Relaxed point defects in LiAlSi2As4 (Pmn21)

Each is one defect in a periodic cell, named by the atoms that it adds and removes. Nearby atoms may have rearranged, and its site needn't be the most stable one. Unless it was free, the lattice is the bulk crystal's, which may come from another functional.

Al in place of one Si atom (Al13As48Li12Si23, charge -1), relaxed in r2SCAN:
96
Lattice="7.7128 6.9363 -6.4899 -7.7128 6.9363 -6.4899 0 13.8726 6.4899" pbc="T T T"
As -1.978 11.465 -10.614
As 1.951 11.519 -10.61
As -0.072 14.978 -10.483
Al -0.043 12.65 -9.754
Al 0.014 19.558 -9.762
As -1.873 9.31 -7.377
As 1.901 9.309 -7.367
As 5.843 9.307 -7.368
As -1.882 16.243 -7.373
As -5.795 9.324 -7.342
As 0.008 12.649 -7.269
As -3.835 12.737 -7.267
As 1.89 16.239 -7.307
As 0.01 19.565 -7.274
As 3.859 12.738 -7.224
Li 0.013 8.061 -6.461
Al -3.821 8.168 -6.472
Al 3.87 8.179 -6.492
Si -5.764 11.524 -6.491
Si -1.933 11.49 -6.502
Si 1.947 11.489 -6.494
Si 5.773 11.486 -6.494
Al -3.841 15.105 -6.5
Al 3.846 15.129 -6.475
Si -1.929 18.416 -6.504
Si 1.934 18.388 -6.466
Li 0.007 21.913 -6.466
Li 0.004 14.997 -6.445
As -5.74 11.56 -4.158
As -1.971 4.555 -4.123
As 1.967 4.557 -4.115
As -1.965 11.494 -4.127
As 1.972 11.51 -4.116
As 5.744 11.483 -4.122
As -1.957 18.438 -4.127
As 1.983 18.447 -4.094
As -3.768 8.136 -4.04
As 0.029 8.085 -3.986
As 3.831 8.172 -4.025
As -0.004 15.017 -3.973
As -3.846 15.096 -4.024
As 3.868 15.103 -4.001
As 0.009 21.943 -3.989
As -3.862 22.022 -4.021
As 3.855 22.046 -4.025
Al -0.004 5.703 -3.258
Al -5.787 9.31 -3.262
Si -1.896 9.305 -3.267
Si 5.787 9.291 -3.265
Al -0.005 12.633 -3.253
Si -1.916 23.176 -3.252
Si 1.917 23.211 -3.25
Li -3.849 5.815 -3.218
Li 3.864 5.818 -3.245
Si 1.918 9.331 -3.247
Li -3.858 12.748 -3.22
Li 3.868 12.748 -3.218
Si -5.792 16.247 -3.246
Si -1.915 16.266 -3.243
Si 1.921 16.263 -3.241
Si 5.798 16.268 -3.237
Al 0.009 19.567 -3.243
Li -3.854 19.674 -3.23
Li 3.867 19.7 -3.211
As -1.883 9.298 -0.881
As 1.893 9.303 -0.871
As -5.82 16.239 -0.87
As -1.886 16.242 -0.869
As 1.891 16.244 -0.866
As 5.83 16.244 -0.864
As -0.007 5.715 -0.791
As 0 12.638 -0.775
As -0.003 19.579 -0.768
As -3.856 19.66 -0.761
As -3.865 12.711 -0.736
As 3.86 12.724 -0.74
As 3.864 19.666 -0.736
Li 0.017 1.12 0.036
Li 0.002 8.059 0.039
Si -1.943 11.473 -0.013
Si 1.942 11.48 -0.006
Li 0.005 14.99 0.034
Al -3.853 15.093 -0.009
Al 3.858 15.107 -0.002
Si -5.766 18.421 -0.007
Si -1.949 18.42 -0.003
Si 1.943 18.421 0.002
Si 5.778 18.418 0.001
As -1.97 11.504 2.366
As 1.971 11.488 2.367
As -0.013 8.084 2.519
As 0.014 15.011 2.511
Al 0.005 12.625 3.236
Si -1.906 16.256 3.241
Si 1.927 16.259 3.269
As 0.005 12.641 5.709
